Relaxed surfaces of LaC6 (P63/mmc)

Miller indices refer to the conventional cell with roughly a = 4.3 Å, c = 9.2 Å. A slab's termination, or an adsorbate's site, needn't be the most stable one. Unless it was free, the lattice is the bulk crystal's, which may come from another functional.

A (0001) slab (48 C and 8 La atoms), relaxed in r2SCAN+rVV10 with the first 28 atoms held:
56
Lattice="4.3164 0 0 0 7.4762 0 0 0 32.4297" pbc="T T F"
C 1.44 0 12.617
C 2.877 0 12.617
C 0.72 1.247 12.617
C 3.597 1.247 12.617
C 1.438 2.491 12.617
C 2.878 2.491 12.617
C 0.718 3.738 12.617
C 3.598 3.738 12.617
C 1.438 4.985 12.617
C 2.878 4.985 12.617
C 0.72 6.229 12.617
C 3.597 6.229 12.617
La 2.158 1.246 15.016
La 0 4.984 15.016
C 1.44 0 17.414
C 2.877 0 17.414
C 0.72 1.247 17.414
C 3.597 1.247 17.414
C 1.438 2.491 17.414
C 2.878 2.491 17.414
C 0.718 3.738 17.414
C 3.598 3.738 17.414
C 1.438 4.985 17.414
C 2.878 4.985 17.414
C 0.72 6.229 17.414
C 3.597 6.229 17.414
La 0 2.492 19.813
La 2.158 6.23 19.813
C 0.708 1.228 7.744
C 3.589 1.229 7.744
C 1.427 2.472 7.742
C 2.87 2.472 7.743
C 0.708 3.716 7.742
C 3.588 3.716 7.742
C 1.43 4.967 7.744
C 2.866 4.967 7.744
C 0.711 6.21 7.743
C 3.585 6.211 7.742
C 1.43 7.454 7.742
C 2.866 7.454 7.742
La 4.311 2.482 10.194
La 2.153 6.22 10.194
C 0.722 1.243 22.24
C 3.599 1.243 22.239
C 1.441 2.488 22.241
C 2.88 2.488 22.241
C 0.721 3.735 22.24
C 3.6 3.735 22.239
C 1.441 4.981 22.24
C 2.88 4.981 22.239
C 0.722 6.226 22.242
C 3.599 6.226 22.241
C 1.442 7.473 22.241
C 2.879 7.473 22.24
La 2.161 1.243 24.545
La 0.002 4.975 24.545

A (10-13) slab (60 C and 10 La atoms), relaxed in r2SCAN+rVV10 with the first 23 atoms held:
70
Lattice="4.3164 0 0 2.1582 14.7583 0 0 0 27.3859" pbc="T T F"
C 1.438 8.13 11.871
C 2.878 8.13 11.871
C 0.718 0.278 12.276
C 3.598 0.278 12.276
C 3.597 7.184 12.68
C 5.036 7.184 12.68
C 3.597 14.089 13.086
C 5.036 14.089 13.086
La 4.316 2.784 13.288
C 1.44 6.237 13.491
C 2.877 6.237 13.491
La 4.316 9.69 13.693
C 2.878 13.143 13.895
C 5.755 13.143 13.895
C 3.597 5.289 14.301
C 5.036 5.289 14.301
C 3.598 12.196 14.706
C 5.035 12.196 14.706
C 1.438 4.344 15.11
C 2.878 4.344 15.11
C 2.878 11.248 15.516
C 5.755 11.248 15.516
La 4.316 14.702 15.718
C 1.444 5.344 8.532
C 2.872 5.344 8.531
La 4.316 7.408 8.64
C 2.881 11.9 8.707
C 5.752 11.9 8.707
C 3.613 13.118 8.678
C 5.02 13.118 8.678
La 2.159 0.661 8.845
C 0.727 4.204 9.076
C 3.589 4.204 9.076
C 3.6 10.784 9.272
C 5.033 10.784 9.272
C 1.432 3.183 9.817
C 2.884 3.182 9.817
C 1.442 9.829 10.06
C 2.874 9.829 10.06
C 0.723 2.217 10.647
C 3.593 2.217 10.647
C 3.598 8.966 10.95
C 5.035 8.966 10.95
La 2.159 5.451 11.074
La 2.158 12.607 11.132
C 1.435 1.232 11.441
C 2.881 1.232 11.441
C 0.72 3.444 15.973
C 3.596 3.444 15.973
La 2.158 6.67 16.273
C 3.596 10.288 16.305
C 5.036 10.288 16.305
C 1.439 2.491 16.779
C 2.878 2.491 16.779
C 1.438 9.325 17.096
C 2.879 9.325 17.096
C 0.72 1.493 17.524
C 3.596 1.493 17.524
C 3.598 8.479 17.998
C 5.035 8.479 17.998
C 1.436 0.432 18.186
C 2.88 0.432 18.187
La 2.157 11.716 18.236
C 2.862 13.982 18.34
C 5.771 13.982 18.34
La 4.316 3.925 18.661
C 1.436 7.415 18.662
C 2.881 7.415 18.662
C 3.611 6.206 18.79
C 5.022 6.206 18.79

A (0001) slab (48 C and 8 La atoms), relaxed in r2SCAN+rVV10:
56
Lattice="4.3164 0 0 0 7.4762 0 0 0 34.8282" pbc="T T F"
La 2.166 6.268 8.055
C 1.442 0.093 10.228
C 2.89 0.092 10.228
C 0.725 1.34 10.187
C 3.608 1.34 10.188
C 1.45 2.57 10.197
C 2.883 2.57 10.198
C 0.722 3.809 10.205
C 3.611 3.809 10.205
C 1.441 5.055 10.262
C 2.892 5.055 10.261
C 0.731 6.313 10.294
C 3.602 6.313 10.293
La 2.163 1.286 12.617
La 0.005 5.021 12.646
C 1.443 0.027 15.039
C 2.879 0.027 15.04
C 0.723 1.274 15.034
C 3.6 1.274 15.034
C 1.441 2.519 15.036
C 2.881 2.519 15.035
C 0.721 3.766 15.045
C 3.601 3.766 15.045
C 1.442 5.013 15.045
C 2.881 5.013 15.045
C 0.722 6.257 15.051
C 3.6 6.257 15.052
La 4.315 2.515 17.44
La 2.157 6.251 17.448
C 1.437 0.024 19.842
C 2.873 0.024 19.843
C 0.716 1.271 19.842
C 3.594 1.271 19.842
C 1.435 2.515 19.837
C 2.875 2.515 19.837
C 3.595 3.761 19.85
C 0.715 3.762 19.85
C 1.435 5.009 19.854
C 2.875 5.009 19.854
C 0.717 6.253 19.853
C 3.593 6.253 19.853
La 2.152 1.275 22.241
La 4.311 5.02 22.272
C 0.717 1.309 24.626
C 3.583 1.309 24.627
C 1.427 2.567 24.594
C 2.873 2.567 24.595
C 1.437 0.063 24.683
C 2.864 0.063 24.684
C 0.716 3.822 24.659
C 3.584 3.823 24.659
C 1.433 5.07 24.703
C 2.867 5.07 24.702
C 0.708 6.3 24.692
C 3.592 6.3 24.693
La 4.309 2.524 26.833

A (10-15) slab (84 C and 14 La atoms), relaxed in r2SCAN+rVV10 with the first 37 atoms held:
98
Lattice="4.3164 0 0 2.1582 21.0091 0 0 0 27.4475" pbc="T T F"
La 2.158 4.368 11.519
C 2.878 19.849 11.66
C 5.755 19.849 11.66
C 1.438 8.788 11.946
C 2.878 8.788 11.946
C 3.598 18.739 12.23
C 5.035 18.739 12.23
C 3.597 7.681 12.514
C 5.036 7.681 12.514
C 2.878 17.63 12.799
C 5.755 17.63 12.799
La 4.316 12.101 12.941
C 1.44 6.572 13.083
C 2.877 6.572 13.083
La 4.316 1.042 13.226
C 3.597 16.523 13.368
C 5.036 16.523 13.368
C 0.72 5.463 13.653
C 3.597 5.463 13.653
C 2.877 15.414 13.937
C 5.756 15.414 13.937
C 1.438 4.356 14.221
C 2.878 4.356 14.221
C 3.597 14.304 14.506
C 5.036 14.304 14.506
La 2.158 8.776 14.648
C 0.718 3.246 14.79
C 3.598 3.246 14.79
La 4.316 18.726 14.933
C 1.438 13.197 15.075
C 2.878 13.197 15.075
C 1.438 2.137 15.36
C 2.878 2.137 15.36
C 3.598 12.088 15.644
C 5.035 12.088 15.644
C 0.72 1.03 15.928
C 3.597 1.03 15.928
La 4.316 1.094 7.891
La 2.158 11.063 8.167
C 2.882 15.438 8.629
C 5.751 15.438 8.629
C 3.617 16.638 8.839
C 5.016 16.638 8.839
C 1.44 4.43 8.982
C 2.876 4.43 8.982
C 3.603 14.245 8.981
C 5.03 14.245 8.981
C 0.7 5.626 9.157
C 3.617 5.626 9.157
C 0.721 3.225 9.333
C 3.596 3.225 9.333
La 4.316 18.885 9.438
C 1.437 13.16 9.586
C 2.879 13.16 9.586
La 4.316 7.869 9.693
C 1.437 2.115 9.901
C 2.88 2.115 9.901
C 3.593 12.079 10.202
C 5.04 12.079 10.202
C 0.723 1.022 10.499
C 3.594 1.022 10.499
C 1.434 10.975 10.784
C 2.882 10.975 10.784
La 2.158 15.586 11.121
C 3.598 20.969 11.137
C 5.035 20.969 11.137
C 3.6 9.916 11.426
C 5.032 9.916 11.426
C 1.44 11.024 16.284
C 2.876 11.024 16.284
La 4.316 5.388 16.391
La 2.158 15.776 16.433
C 3.592 20.897 16.476
C 5.041 20.897 16.476
C 3.596 9.946 16.886
C 5.036 9.946 16.886
C 2.88 19.834 17.137
C 5.753 19.834 17.137
C 1.442 8.868 17.484
C 2.874 8.868 17.484
C 3.596 18.727 17.717
C 5.037 18.727 17.717
La 2.158 2.054 18.062
C 3.601 7.781 18.067
C 5.032 7.781 18.067
La 4.316 13.251 18.166
C 2.88 17.621 18.314
C 5.753 17.621 18.314
C 1.441 6.665 18.586
C 2.875 6.665 18.586
C 1.456 4.259 18.701
C 2.86 4.259 18.701
C 3.586 16.432 18.717
C 5.046 16.432 18.717
C 0.723 5.461 18.907
C 3.593 5.461 18.907
C 2.871 15.187 18.898
C 5.761 15.187 18.898

A (10-16) slab (96 C and 16 La atoms), relaxed in r2SCAN+rVV10 with the first 41 atoms held:
112
Lattice="4.3164 0 0 0 24.3945 0 0 0 27.4013" pbc="T T F"
C 0.72 0.74 11.741
C 3.597 0.74 11.741
C 1.438 12.937 11.741
C 2.878 12.937 11.741
C 0.72 11.793 12.23
C 3.597 11.793 12.23
C 1.438 23.991 12.23
C 2.878 23.991 12.23
La 2.158 17.318 12.476
C 1.44 10.647 12.721
C 2.877 10.647 12.721
C 0.718 22.844 12.721
C 3.598 22.844 12.721
La 2.158 3.976 12.966
C 0.72 9.501 13.211
C 3.597 9.501 13.211
C 1.438 21.698 13.211
C 2.878 21.698 13.211
C 1.438 8.357 13.701
C 2.878 8.357 13.701
C 0.72 20.554 13.701
C 3.597 20.554 13.701
La 0 13.882 13.946
C 0.718 7.21 14.191
C 3.598 7.21 14.191
C 1.44 19.407 14.191
C 2.877 19.407 14.191
La 0 0.539 14.436
C 1.438 6.064 14.681
C 2.878 6.064 14.681
C 0.72 18.261 14.681
C 3.597 18.261 14.681
C 0.72 4.92 15.171
C 3.597 4.92 15.171
C 1.438 17.117 15.171
C 2.878 17.117 15.171
La 2.158 10.445 15.416
C 1.44 3.773 15.661
C 2.877 3.773 15.661
C 0.718 15.971 15.661
C 3.598 15.971 15.661
La 0 3.226 8.136
C 0.723 20.922 8.428
C 3.593 20.922 8.428
La 0 14.366 8.655
C 1.441 19.703 8.673
C 2.875 19.703 8.673
C 1.46 22.104 8.721
C 2.856 22.104 8.721
C 0.723 7.601 8.898
C 3.593 7.601 8.898
C 0.714 18.561 9.132
C 3.602 18.561 9.132
C 1.445 6.387 9.16
C 2.872 6.387 9.16
C 1.459 8.783 9.188
C 2.858 8.783 9.188
La 2.158 24.316 9.458
C 0.72 5.256 9.675
C 3.596 5.256 9.675
C 1.445 17.451 9.661
C 2.871 17.451 9.661
La 2.158 10.988 9.908
C 1.435 4.139 10.221
C 2.881 4.139 10.221
C 0.722 16.352 10.238
C 3.594 16.352 10.238
C 0.723 3.002 10.735
C 3.593 3.002 10.735
C 1.436 15.219 10.755
C 2.881 15.219 10.755
La 0 20.858 10.947
C 0.721 14.067 11.235
C 3.595 14.067 11.235
C 1.443 1.897 11.293
C 2.874 1.897 11.293
La 0 7.556 11.398
La 2.158 21.416 15.956
C 0.718 2.67 16.226
C 3.599 2.67 16.226
C 1.434 14.825 16.178
C 2.883 14.825 16.178
La 0 7.376 16.703
C 0.723 13.658 16.658
C 3.593 13.658 16.658
C 1.439 1.556 16.755
C 2.878 1.556 16.755
C 1.434 12.509 17.182
C 2.882 12.509 17.182
C 0.716 0.443 17.28
C 3.601 0.443 17.28
La 0 17.959 17.471
C 0.718 11.373 17.721
C 3.598 11.373 17.721
C 1.443 23.717 17.792
C 2.873 23.717 17.792
La 2.158 4.709 18.25
C 1.44 10.234 18.217
C 2.877 10.234 18.217
C 0.698 20.17 18.184
C 3.618 20.17 18.184
C 0.718 22.571 18.238
C 3.599 22.571 18.238
C 1.435 21.351 18.477
C 2.881 21.351 18.477
C 0.721 9.08 18.723
C 3.595 9.08 18.723
La 2.158 14.532 18.753
C 1.429 7.866 19.032
C 2.887 7.866 19.032
C 0.712 6.609 19.116
C 3.604 6.609 19.116

A (10-12) slab (48 C and 8 La atoms), relaxed in r2SCAN+rVV10 with the first 20 atoms held:
56
Lattice="4.3164 0 0 0 12.1631 0 0 0 26.4528" pbc="T T F"
La 2.158 8.694 11.261
C 0.718 5.27 11.752
C 3.598 5.27 11.752
C 1.44 11.352 11.752
C 2.877 11.352 11.752
La 2.158 1.846 12.244
C 1.438 4.504 12.736
C 2.878 4.504 12.736
C 0.72 10.585 12.736
C 3.597 10.585 12.736
C 0.72 3.739 13.717
C 3.597 3.739 13.717
C 1.438 9.82 13.717
C 2.878 9.82 13.717
La 0 6.396 14.209
C 1.44 2.972 14.701
C 2.877 2.972 14.701
C 0.718 9.054 14.701
C 3.598 9.054 14.701
La 0 11.712 15.192
C 1.465 2.55 8.087
C 2.851 2.55 8.087
La 0 11.148 8.178
C 0.7 8.891 8.557
C 3.616 8.891 8.557
C 0.724 1.589 8.869
C 3.592 1.589 8.869
C 1.438 7.731 8.939
C 2.878 7.731 8.939
La 0 4.234 9.016
C 1.438 0.72 9.785
C 2.878 0.72 9.785
C 0.72 6.824 9.807
C 3.597 6.824 9.807
C 1.442 6.028 10.767
C 2.875 6.028 10.767
C 0.72 12.099 10.757
C 3.597 12.099 10.757
C 0.716 2.215 15.685
C 3.6 2.215 15.685
C 1.439 8.307 15.695
C 2.878 8.307 15.695
C 1.438 1.419 16.646
C 2.878 1.419 16.646
C 0.72 7.522 16.668
C 3.596 7.522 16.668
La 2.158 4.008 17.437
C 0.72 0.511 17.514
C 3.596 0.511 17.514
C 1.434 6.654 17.583
C 2.882 6.654 17.583
C 1.458 11.515 17.896
C 2.858 11.515 17.896
La 2.158 9.258 18.274
C 0.693 5.693 18.366
C 3.623 5.693 18.366

A (10-16) slab (96 C and 16 La atoms), relaxed in r2SCAN+rVV10 with the first 42 atoms held:
112
Lattice="4.3164 0 0 0 24.3945 0 0 0 27.1559" pbc="T T F"
C 0.72 9.501 11.496
C 3.597 9.501 11.496
C 1.438 21.698 11.496
C 2.878 21.698 11.496
C 1.438 8.357 11.985
C 2.878 8.357 11.985
C 0.72 20.554 11.985
C 3.597 20.554 11.985
La 0 13.882 12.23
C 0.718 7.21 12.476
C 3.598 7.21 12.476
C 1.44 19.407 12.476
C 2.877 19.407 12.476
La 0 0.539 12.721
C 1.438 6.064 12.966
C 2.878 6.064 12.966
C 0.72 18.261 12.966
C 3.597 18.261 12.966
C 0.72 4.92 13.455
C 3.597 4.92 13.455
C 1.438 17.117 13.455
C 2.878 17.117 13.455
La 2.158 10.445 13.701
C 1.44 3.773 13.946
C 2.877 3.773 13.946
C 0.718 15.971 13.946
C 3.598 15.971 13.946
La 2.158 21.496 14.191
C 0.72 2.627 14.436
C 3.597 2.627 14.436
C 1.438 14.824 14.436
C 2.878 14.824 14.436
C 1.438 1.483 14.925
C 2.878 1.483 14.925
C 0.72 13.68 14.925
C 3.597 13.68 14.925
La 0 7.008 15.171
C 0.718 0.336 15.416
C 3.598 0.336 15.416
C 1.44 12.534 15.416
C 2.877 12.534 15.416
La 0 18.059 15.661
La 2.158 23.785 8.085
La 2.158 10.923 8.412
C 1.435 4.128 8.632
C 2.882 4.128 8.632
C 0.73 16.51 8.636
C 3.587 16.51 8.636
C 1.444 17.773 8.563
C 2.873 17.773 8.563
C 0.714 2.909 8.866
C 3.602 2.909 8.866
C 0.7 5.307 8.943
C 3.616 5.307 8.943
C 1.437 15.287 8.937
C 2.88 15.287 8.937
C 1.439 1.766 9.349
C 2.877 1.766 9.349
La 0 19.826 9.283
C 0.717 14.13 9.441
C 3.599 14.13 9.441
La 0 7.504 9.688
C 0.722 0.682 9.954
C 3.595 0.682 9.954
C 1.435 12.979 9.959
C 2.882 12.979 9.959
C 0.725 11.821 10.481
C 3.591 11.821 10.481
C 1.433 23.971 10.539
C 2.884 23.971 10.539
La 2.158 16.998 10.947
C 1.434 10.657 10.986
C 2.882 10.657 10.986
C 0.715 22.814 10.975
C 3.601 22.814 10.975
La 2.158 4.088 11.138
C 0.725 11.381 15.925
C 3.592 11.381 15.925
C 1.439 23.612 15.971
C 2.877 23.612 15.971
C 1.435 10.225 16.432
C 2.881 10.225 16.432
La 2.158 3.924 16.457
C 0.721 22.48 16.479
C 3.595 22.48 16.479
C 0.723 9.089 16.983
C 3.594 9.089 16.983
C 1.441 21.344 16.97
C 2.876 21.344 16.97
La 2.158 14.494 17.288
C 1.441 7.94 17.494
C 2.876 7.94 17.494
C 0.716 20.21 17.476
C 3.6 20.21 17.476
La 0 1.255 18.015
C 0.719 6.797 17.981
C 3.598 6.797 17.981
C 1.438 19.076 17.961
C 2.878 19.076 17.961
C 0.719 17.93 18.435
C 3.597 17.93 18.435
C 1.437 5.639 18.478
C 2.88 5.639 18.478
La 0 11.261 18.475
C 0.729 4.424 18.785
C 3.588 4.424 18.785
C 1.436 16.744 18.825
C 2.88 16.744 18.825
C 1.446 3.166 18.867
C 2.871 3.166 18.867
C 0.69 15.514 18.955
C 3.626 15.514 18.955

A (20-23) slab (84 C and 14 La atoms), relaxed in r2SCAN+rVV10 with the first 40 atoms held:
98
Lattice="4.3164 0 0 2.1582 22.2249 0 0 0 27.4751" pbc="T T F"
C 3.597 11.796 11.587
C 5.036 11.796 11.587
C 3.597 17.196 11.854
C 5.036 17.196 11.854
La 4.316 19.895 11.989
C 1.44 0.369 12.124
C 2.877 0.369 12.124
La 2.158 3.069 12.258
C 1.438 5.768 12.394
C 2.878 5.768 12.394
C 1.438 11.168 12.661
C 2.878 11.168 12.661
C 2.877 16.566 12.931
C 5.756 16.566 12.931
C 2.878 21.965 13.2
C 5.755 21.965 13.2
C 0.72 5.14 13.468
C 3.597 5.14 13.468
La 4.316 7.839 13.603
C 3.598 10.539 13.738
C 5.035 10.539 13.738
La 4.316 13.238 13.872
C 3.597 15.937 14.007
C 5.036 15.937 14.007
C 3.597 21.337 14.275
C 5.036 21.337 14.275
C 1.44 4.511 14.544
C 2.877 4.511 14.544
C 1.438 9.909 14.814
C 2.878 9.909 14.814
C 2.878 15.309 15.082
C 5.755 15.309 15.082
La 2.158 18.008 15.217
C 2.877 20.708 15.351
C 5.756 20.708 15.351
La 4.316 1.183 15.486
C 0.72 3.882 15.621
C 3.597 3.882 15.621
C 3.597 9.282 15.888
C 5.036 9.282 15.888
La 4.316 5.502 7.175
C 1.48 7.476 7.853
C 2.836 7.476 7.853
C 1.459 3.771 8.487
C 2.857 3.771 8.487
La 2.158 22.006 8.716
C 0.722 7.438 9.087
C 3.594 7.438 9.087
C 0.722 2.782 9.249
C 3.595 2.782 9.249
C 2.857 19.791 9.337
C 5.776 19.791 9.337
C 3.63 13.34 9.637
C 5.003 13.34 9.637
C 3.597 18.666 9.824
C 5.036 18.666 9.824
C 1.434 1.797 10.043
C 2.882 1.797 10.043
C 1.445 6.942 10.235
C 2.871 6.942 10.235
La 2.158 9.678 10.432
La 2.158 15.088 10.429
C 1.434 12.437 10.499
C 2.882 12.437 10.499
C 2.879 17.841 10.777
C 5.754 17.841 10.777
C 0.721 1.034 11.059
C 3.596 1.034 11.059
C 0.714 6.365 11.316
C 3.602 6.365 11.316
C 3.593 14.547 16.082
C 5.04 14.547 16.082
C 3.596 20.064 16.417
C 5.036 20.064 16.417
C 1.436 3.212 16.681
C 2.88 3.212 16.681
C 1.427 8.447 16.835
C 2.889 8.447 16.835
C 1.436 13.563 16.868
C 2.881 13.563 16.868
La 2.158 5.855 17.249
C 2.883 19.284 17.412
C 5.75 19.284 17.412
C 0.723 2.4 17.647
C 3.594 2.4 17.647
C 3.611 12.533 17.589
C 5.022 12.533 17.589
C 3.615 7.694 17.834
C 5.018 7.694 17.834
C 1.457 1.274 18.133
C 2.86 1.274 18.133
C 3.598 18.199 18.059
C 5.035 18.199 18.059
La 2.158 10.575 18.191
C 2.855 17.053 18.539
C 5.778 17.053 18.539
La 4.316 21.297 18.75
La 4.316 15.006 18.803

A (20-23) slab (84 C and 14 La atoms), relaxed in r2SCAN+rVV10 with the first 42 atoms held:
98
Lattice="4.3164 0 0 2.1582 22.2249 0 0 0 28.2819" pbc="T T F"
C 3.597 17.196 11.854
C 5.036 17.196 11.854
La 4.316 19.895 11.989
C 1.44 0.369 12.124
C 2.877 0.369 12.124
La 2.158 3.069 12.258
C 1.438 5.768 12.394
C 2.878 5.768 12.394
C 1.438 11.168 12.661
C 2.878 11.168 12.661
C 2.877 16.566 12.931
C 5.756 16.566 12.931
C 2.878 21.965 13.2
C 5.755 21.965 13.2
C 0.72 5.14 13.468
C 3.597 5.14 13.468
La 4.316 7.839 13.603
C 3.598 10.539 13.738
C 5.035 10.539 13.738
La 4.316 13.238 13.872
C 3.597 15.937 14.007
C 5.036 15.937 14.007
C 3.597 21.337 14.275
C 5.036 21.337 14.275
C 1.44 4.511 14.544
C 2.877 4.511 14.544
C 1.438 9.909 14.814
C 2.878 9.909 14.814
C 2.878 15.309 15.082
C 5.755 15.309 15.082
La 2.158 18.008 15.217
C 2.877 20.708 15.351
C 5.756 20.708 15.351
La 4.316 1.183 15.486
C 0.72 3.882 15.621
C 3.597 3.882 15.621
C 3.597 9.282 15.888
C 5.036 9.282 15.888
C 3.598 14.68 16.158
C 5.035 14.68 16.158
C 3.597 20.079 16.428
C 5.036 20.079 16.428
La 2.158 22.01 8.745
La 4.316 6.231 8.863
C 1.46 4.134 9.101
C 2.856 4.134 9.101
C 2.859 19.801 9.345
C 5.774 19.801 9.345
C 0.719 2.954 9.495
C 3.598 2.954 9.495
C 3.624 13.395 9.664
C 5.009 13.395 9.664
C 3.595 18.674 9.827
C 5.038 18.674 9.827
C 1.433 1.825 10.075
C 2.884 1.825 10.075
La 2.158 9.847 10.131
La 2.158 15.194 10.314
C 1.434 12.537 10.559
C 2.883 12.537 10.559
C 1.443 7.59 10.73
C 2.873 7.59 10.73
C 2.879 17.861 10.791
C 5.754 17.861 10.791
C 0.72 1.022 11.059
C 3.596 1.022 11.059
C 0.727 6.579 11.434
C 3.589 6.579 11.434
C 3.595 11.796 11.582
C 5.038 11.796 11.582
C 1.436 3.222 16.689
C 2.88 3.222 16.689
C 1.435 8.603 16.952
C 2.881 8.603 16.952
La 2.158 11.361 17.018
La 2.158 5.925 17.116
C 1.444 14.068 17.23
C 2.872 14.068 17.23
C 2.881 19.356 17.459
C 5.752 19.356 17.459
C 0.721 2.406 17.65
C 3.595 2.406 17.65
C 3.629 7.706 17.816
C 5.004 7.706 17.816
C 1.457 1.291 18.156
C 2.859 1.291 18.156
C 3.591 13.379 18.281
C 5.042 13.379 18.281
C 3.596 18.466 18.35
C 5.037 18.466 18.35
La 4.316 21.321 18.813
C 2.857 17.556 19.199
C 5.776 17.556 19.199
C 1.457 13.024 19.491
C 2.859 13.024 19.491
La 4.316 15.573 19.711
C 3.674 12.995 20.661
C 4.959 12.995 20.661

A (21-31) slab (96 C and 16 La atoms), relaxed in r2SCAN+rVV10 with the first 40 atoms held:
112
Lattice="10.5204 0 0 -4.4274 10.527 0 0 0 26.8243" pbc="T T F"
C 2.014 4.976 11.549
C 0.538 8.485 11.548
C 8.454 2.082 11.781
C 5.502 9.1 11.782
La 5.677 2.387 11.898
C 2.899 2.694 12.013
C 1.423 6.203 12.015
La -1.355 6.51 12.131
C 6.388 6.816 12.248
C 4.913 10.325 12.247
C 3.784 0.413 12.481
C 2.308 3.921 12.48
C 7.274 4.534 12.712
C 5.798 8.043 12.714
C 3.194 1.637 12.946
C 0.243 8.656 12.947
C 8.159 2.252 13.179
C 6.683 5.761 13.179
La 3.906 6.067 13.296
C 1.128 6.374 13.411
C -0.348 9.883 13.413
La -3.126 10.19 13.529
C 7.569 3.477 13.645
C 4.617 10.495 13.646
C 2.013 4.092 13.878
C 0.537 7.601 13.877
C 8.454 1.196 14.112
C 5.503 8.214 14.11
C 2.899 1.808 14.345
C 1.423 5.317 14.344
C 6.388 5.932 14.577
C 4.912 9.441 14.576
La 2.135 9.747 14.693
C 2.308 3.036 14.811
C -0.643 10.054 14.809
La -0.469 3.342 14.926
C 7.274 3.648 15.044
C 5.798 7.157 15.043
C 3.194 0.754 15.275
C 0.242 7.772 15.276
La -1.975 10.376 7.037
C 3.363 2.038 7.844
La -0.208 6.803 8.01
La 0.822 3.427 8.137
C 3.264 3.374 8.316
C -2.637 6.895 8.259
C 0.185 10.358 8.288
C -3.839 9.414 8.358
C 3.97 1.051 8.748
C 7.003 7.97 8.742
C -1.523 4.515 8.761
La 2.928 10.443 8.837
C 1.551 8.334 8.854
La 4.603 5.708 8.969
C 9.576 1.971 9.065
C 8.054 5.628 9.086
C 2.178 5.937 9.219
C 0.583 9.365 9.253
C 8.918 3.208 9.524
C 5.859 9.982 9.47
C 3.013 3.61 9.713
C 1.739 7.205 9.755
C 9.684 0.789 9.911
C 6.385 7.746 9.999
C 3.78 1.291 10.167
C 2.355 4.835 10.156
C 7.344 5.492 10.365
C 5.771 8.932 10.436
C 3.211 2.518 10.638
C 0.262 9.551 10.637
C 8.293 3.202 10.854
C 6.63 6.635 10.852
C 4.063 0.231 11.083
C 1.187 7.285 11.089
C 9.117 0.856 11.286
C 7.613 4.386 11.297
C 8.115 1.344 15.528
C 6.61 4.874 15.538
C 1.145 5.499 15.741
C -0.407 8.972 15.735
C 7.434 2.528 15.97
C 4.67 9.622 15.973
C 1.997 3.212 16.187
C 0.518 6.706 16.187
C 5.529 7.325 16.388
C 8.383 0.238 16.46
C 2.852 0.895 16.669
C 1.428 4.439 16.658
C 4.916 8.51 16.826
C 6.044 4.941 16.913
C 2.194 2.12 17.111
C -0.959 9.051 17.069
C 6.809 2.522 17.3
C 5.442 6.275 17.355
C 0.197 6.892 17.572
C -1.398 10.319 17.606
C 7.674 0.102 17.738
C 6.152 3.759 17.76
La 0.605 0.022 17.855
La -2.148 5.814 17.987
C -0.771 7.923 17.97
C 6.73 1.215 18.063
C 1.237 4.679 18.076
C 4.297 8.287 18.082
C 1.944 2.356 18.508
C 0.595 5.898 18.536
C 4.619 6.843 18.467
C 3.417 9.361 18.565
La 4.385 2.303 18.687
La 0.988 9.454 18.814
C 1.844 3.692 18.98
La 2.755 5.88 19.788

A (21-32) slab (96 C and 16 La atoms), relaxed in r2SCAN+rVV10 with the first 41 atoms held:
112
Lattice="10.5204 0 0 3.542 10.857 0 0 0 26.4816" pbc="T T F"
C 3.785 1.054 11.434
C 4.965 4.673 11.433
C 10.816 6.483 11.434
C 11.997 10.102 11.433
C 4.079 2.386 11.885
C 9.93 4.196 11.886
C 11.11 7.815 11.885
C 6.44 9.625 11.886
La 1.302 2.149 12.111
C 3.194 0.102 12.338
C 9.045 1.911 12.336
C 10.225 5.531 12.338
C 5.556 7.34 12.336
La 7.448 5.293 12.563
C 9.34 3.246 12.788
C 4.67 5.056 12.789
C 5.851 8.674 12.788
C 11.701 10.484 12.789
C 8.454 0.959 13.24
C 3.784 2.769 13.241
C 4.965 6.388 13.24
C 10.815 8.197 13.241
La 2.187 6.151 13.467
C 2.899 0.484 13.691
C 4.079 4.104 13.693
C 9.93 5.913 13.691
C 11.11 9.532 13.693
La 8.333 9.294 13.918
C 3.194 1.819 14.144
C 9.045 3.629 14.144
C 10.226 7.247 14.144
C 5.556 9.057 14.144
C 8.159 1.342 14.597
C 9.34 4.96 14.596
C 4.669 6.77 14.597
C 5.85 10.389 14.596
La 13.593 10.152 14.822
C 8.454 2.676 15.049
C 3.785 4.485 15.047
C 4.965 8.105 15.049
C 10.816 9.914 15.047
La 2.544 0.716 7.711
C 7.612 8.364 7.998
C 1.171 2.831 8.241
La 8.61 3.924 8.3
C 7.595 9.7 8.274
C 11.579 4.2 8.487
C 0.226 0.494 8.711
C 7.364 5.954 8.757
La 3.234 4.936 8.897
C 7.089 7.361 8.866
C 13.043 9.207 8.862
C 10.86 1.887 9.042
C 4.723 1.62 9.138
C 6.235 3.674 9.062
C 13.192 10.571 9.249
C 12.177 6.901 9.335
C 6.439 5.053 9.48
La 9.503 7.908 9.521
C 7.42 10.156 9.638
C 5.137 2.914 9.658
C 11.008 4.714 9.699
C 12.248 8.312 9.67
C 4.099 0.704 10.056
C 10.059 2.448 10.121
C 6.546 7.867 10.127
C 11.364 6.048 10.157
C 9.068 0.187 10.523
C 10.273 3.816 10.558
C 5.646 5.599 10.562
C 6.859 9.199 10.571
La 4.049 9.021 10.759
C 9.357 1.519 10.984
C 4.66 3.351 10.97
C 5.888 6.95 11.003
C 11.742 8.75 10.984
La 6.564 1.36 11.168
La 5.642 2.352 15.311
C 2.749 2.261 15.439
C 7.58 0.382 15.511
C 3.996 5.846 15.466
C 9.846 7.645 15.46
C 2.951 3.61 15.855
C 8.911 5.385 15.892
C 10.053 9.009 15.9
C 5.46 10.812 15.911
C 2.01 1.35 16.266
C 9.074 6.756 16.276
C 4.457 8.542 16.33
C 8.111 3.054 16.395
C 3.263 6.354 16.61
C 7.111 0.818 16.82
C 8.37 4.447 16.824
C 4.831 9.878 16.834
C 2.157 4.138 16.967
C 3.453 7.751 17.036
C 9.253 9.573 16.982
C 7.443 2.144 17.299
C 2.263 5.543 17.257
C 6 0.101 17.395
C 8.399 7.261 17.445
C 1.361 1.847 17.451
C 1.285 3.266 17.685
La 11.558 7.574 17.659
C 8.282 8.72 17.678
La 3.679 0.204 18.117
C 8.153 4.898 18.18
C 4.607 10.324 18.197
La 5.875 7.713 18.308
C 7.934 6.258 18.388
C 0.975 0.841 18.478
La 9.541 2.715 18.67
